Relaxed surfaces of Cu3Rh5 (R-3m)

Miller indices refer to the conventional cell with roughly a = 2.7 Å, c = 51.0 Å. A slab's termination, or an adsorbate's site, needn't be the most stable one. Unless it was free, the lattice is the bulk crystal's, which may come from another functional.

A (0001) slab (Cu3Rh5), relaxed in RPBE with the first 4 atoms held:
8
Lattice="2.7036 0 0 -1.3518 2.3414 0 0 0 29.6565" pbc="T T F"
Rh 0 0 11.409
Rh 0 1.561 13.629
Rh 1.352 0.78 15.858
Rh 0 0 18.086
Cu 0 0 7.207
Cu 1.352 0.78 9.235
Rh 0 1.561 20.299
Cu 1.352 0.78 22.449

A (0001) slab with C added as an adsorbate (CCu12Rh20), relaxed in RPBE with the first 24 atoms held:
33
Lattice="5.4071 0 0 -2.7036 4.6827 0 0 0 29.6565" pbc="T T F"
Cu 0 0 5.957
Cu 2.704 0 5.957
Cu -1.352 2.341 5.957
Cu 1.352 2.341 5.957
Cu 1.352 0.78 7.985
Cu 4.055 0.78 7.985
Cu 0 3.122 7.985
Cu 2.704 3.122 7.985
Rh 0 0 10.159
Rh 2.704 0 10.159
Rh -1.352 2.341 10.159
Rh 1.352 2.341 10.159
Rh 0 1.561 12.379
Rh 2.704 1.561 12.379
Rh -1.352 3.902 12.379
Rh 1.352 3.902 12.379
Rh 1.352 0.78 14.608
Rh 4.055 0.78 14.608
Rh 0 3.122 14.608
Rh 2.704 3.122 14.608
Rh 0 0 16.836
Rh 2.704 0 16.836
Rh -1.352 2.341 16.836
Rh 1.352 2.341 16.836
Rh 2.703 1.557 19.039
Rh -1.349 3.904 19.039
Rh 1.348 3.904 19.039
Rh 0 1.561 19.101
Cu 2.704 3.122 21.197
Cu 1.295 0.813 21.254
Cu 4.112 0.813 21.254
Cu 0 3.056 21.254
C 2.703 0 22.117

A (0001) slab with C added as an adsorbate (CCu12Rh20), relaxed in RPBE with the first 24 atoms held:
33
Lattice="5.4071 0 0 -2.7036 4.6827 0 0 0 29.6565" pbc="T T F"
Cu 1.352 0.78 5.957
Cu 4.055 0.78 5.957
Cu 0 3.122 5.957
Cu 2.704 3.122 5.957
Rh 0 1.561 8.108
Rh 2.704 1.561 8.108
Rh -1.352 3.902 8.108
Rh 1.352 3.902 8.108
Rh 0 0 10.321
Rh 2.704 0 10.321
Rh -1.352 2.341 10.321
Rh 1.352 2.341 10.321
Rh 1.352 0.78 12.549
Rh 4.055 0.78 12.549
Rh 0 3.122 12.549
Rh 2.704 3.122 12.549
Rh 0 1.561 14.777
Rh 2.704 1.561 14.777
Rh -1.352 3.902 14.777
Rh 1.352 3.902 14.777
Rh 0 0 16.998
Rh 2.704 0 16.998
Rh -1.352 2.341 16.998
Rh 1.352 2.341 16.998
Cu 1.353 0.78 19.169
Cu 4.054 0.78 19.169
Cu 0 3.123 19.169
Cu 2.704 3.122 19.172
Cu 2.704 0 21.23
Cu 1.416 2.379 21.251
Cu 3.991 2.379 21.251
Cu 2.704 4.608 21.251
C 0 1.561 22.115

A (0001) slab with C added as an adsorbate (CCu12Rh20), relaxed in RPBE with the first 24 atoms held:
33
Lattice="5.4071 0 0 -2.7036 4.6827 0 0 0 29.6565" pbc="T T F"
Cu 1.352 0.78 5.957
Cu 4.055 0.78 5.957
Cu 0 3.122 5.957
Cu 2.704 3.122 5.957
Rh 0 1.561 8.108
Rh 2.704 1.561 8.108
Rh -1.352 3.902 8.108
Rh 1.352 3.902 8.108
Rh 0 0 10.321
Rh 2.704 0 10.321
Rh -1.352 2.341 10.321
Rh 1.352 2.341 10.321
Rh 1.352 0.78 12.549
Rh 4.055 0.78 12.549
Rh 0 3.122 12.549
Rh 2.704 3.122 12.549
Rh 0 1.561 14.777
Rh 2.704 1.561 14.777
Rh -1.352 3.902 14.777
Rh 1.352 3.902 14.777
Rh 0 0 16.998
Rh 2.704 0 16.998
Rh -1.352 2.341 16.998
Rh 1.352 2.341 16.998
Cu 1.352 0.78 19.159
Cu 4.055 0.776 19.176
Cu 0.004 3.124 19.176
Cu 2.7 3.124 19.176
Cu -1.352 2.341 21.23
Cu 1.352 2.428 21.26
Cu 0.075 4.639 21.26
Cu 2.628 4.639 21.26
C 1.352 0.78 22.099

A (0001) slab with C added as an adsorbate (CCu12Rh20), relaxed in RPBE with the first 24 atoms held:
33
Lattice="5.4071 0 0 -2.7036 4.6827 0 0 0 29.6565" pbc="T T F"
Cu 0 0 5.957
Cu 2.704 0 5.957
Cu -1.352 2.341 5.957
Cu 1.352 2.341 5.957
Cu 1.352 0.78 7.985
Cu 4.055 0.78 7.985
Cu 0 3.122 7.985
Cu 2.704 3.122 7.985
Rh 0 0 10.159
Rh 2.704 0 10.159
Rh -1.352 2.341 10.159
Rh 1.352 2.341 10.159
Rh 0 1.561 12.379
Rh 2.704 1.561 12.379
Rh -1.352 3.902 12.379
Rh 1.352 3.902 12.379
Rh 1.352 0.78 14.608
Rh 4.055 0.78 14.608
Rh 0 3.122 14.608
Rh 2.704 3.122 14.608
Rh 0 0 16.836
Rh 2.704 0 16.836
Rh -1.352 2.341 16.836
Rh 1.352 2.341 16.836
Rh 0 1.561 19.118
Rh 2.704 1.558 19.064
Rh -1.349 3.904 19.064
Rh 1.349 3.904 19.064
C 0 1.561 20.944
Cu 2.704 3.122 21.236
Cu 1.509 0.69 21.529
Cu 3.898 0.69 21.529
Cu 0 3.303 21.529

A (0001) slab with CH3 added as an adsorbate (CCu12H3Rh20), relaxed in RPBE with the first 24 atoms held:
36
Lattice="5.4071 0 0 -2.7036 4.6827 0 0 0 29.6565" pbc="T T F"
Cu 0 0 5.957
Cu 2.704 0 5.957
Cu -1.352 2.341 5.957
Cu 1.352 2.341 5.957
Cu 1.352 0.78 7.985
Cu 4.055 0.78 7.985
Cu 0 3.122 7.985
Cu 2.704 3.122 7.985
Rh 0 0 10.159
Rh 2.704 0 10.159
Rh -1.352 2.341 10.159
Rh 1.352 2.341 10.159
Rh 0 1.561 12.379
Rh 2.704 1.561 12.379
Rh -1.352 3.902 12.379
Rh 1.352 3.902 12.379
Rh 1.352 0.78 14.608
Rh 4.055 0.78 14.608
Rh 0 3.122 14.608
Rh 2.704 3.122 14.608
Rh 0 0 16.836
Rh 2.704 0 16.836
Rh -1.352 2.341 16.836
Rh 1.352 2.341 16.836
Rh 2.704 1.555 19.023
Rh -1.347 3.905 19.023
Rh 1.347 3.905 19.023
Rh 0 1.561 19.194
Cu 2.704 3.121 21.107
Cu 1.396 0.754 21.255
Cu 4.011 0.754 21.255
Cu 0 3.173 21.256
C 0.001 4.68 22.944
H 1.821 0.507 23.376
H 3.587 0.507 23.377
H 0.001 3.661 23.378

A (0001) slab with CH3 added as an adsorbate (CCu12H3Rh20), relaxed in RPBE with the first 24 atoms held:
36
Lattice="5.4071 0 0 -2.7036 4.6827 0 0 0 29.6565" pbc="T T F"
Cu 0 0 5.957
Cu 2.704 0 5.957
Cu -1.352 2.341 5.957
Cu 1.352 2.341 5.957
Cu 1.352 0.78 7.985
Cu 4.055 0.78 7.985
Cu 0 3.122 7.985
Cu 2.704 3.122 7.985
Rh 0 0 10.159
Rh 2.704 0 10.159
Rh -1.352 2.341 10.159
Rh 1.352 2.341 10.159
Rh 0 1.561 12.379
Rh 2.704 1.561 12.379
Rh -1.352 3.902 12.379
Rh 1.352 3.902 12.379
Rh 1.352 0.78 14.608
Rh 4.055 0.78 14.608
Rh 0 3.122 14.608
Rh 2.704 3.122 14.608
Rh 0 0 16.836
Rh 2.704 0 16.836
Rh -1.352 2.341 16.836
Rh 1.352 2.341 16.836
Rh 0 1.561 18.998
Rh 2.704 1.548 19.077
Rh -1.341 3.909 19.077
Rh 1.341 3.909 19.077
Cu 2.704 3.122 21.15
Cu 1.297 0.812 21.233
Cu 4.11 0.812 21.233
Cu 0 3.059 21.233
C 0 1.561 22.951
H 0.884 1.051 23.381
H 4.524 1.051 23.381
H 0 2.581 23.381

A (0001) slab with CH3 added as an adsorbate (CCu12H3Rh20), relaxed in RPBE with the first 24 atoms held:
36
Lattice="5.4071 0 0 -2.7036 4.6827 0 0 0 29.6565" pbc="T T F"
Cu 0 0 5.957
Cu 2.704 0 5.957
Cu -1.352 2.341 5.957
Cu 1.352 2.341 5.957
Cu 1.352 0.78 7.985
Cu 4.055 0.78 7.985
Cu 0 3.122 7.985
Cu 2.704 3.122 7.985
Rh 0 0 10.159
Rh 2.704 0 10.159
Rh -1.352 2.341 10.159
Rh 1.352 2.341 10.159
Rh 0 1.561 12.379
Rh 2.704 1.561 12.379
Rh -1.352 3.902 12.379
Rh 1.352 3.902 12.379
Rh 1.352 0.78 14.608
Rh 4.055 0.78 14.608
Rh 0 3.122 14.608
Rh 2.704 3.122 14.608
Rh 0 0 16.836
Rh 2.704 0 16.836
Rh -1.352 2.341 16.836
Rh 1.352 2.341 16.836
Rh 1.352 3.902 19.042
Rh 0.01 1.555 19.058
Rh 2.695 1.555 19.054
Rh -1.352 3.913 19.055
Cu 4.058 0.783 21.163
Cu -0.004 3.122 21.164
Cu 2.704 3.118 21.163
Cu 1.356 0.779 21.379
C 1.384 0.769 23.388
H 0.356 0.7 23.765
H 1.844 1.695 23.757
H -0.742 4.592 23.751
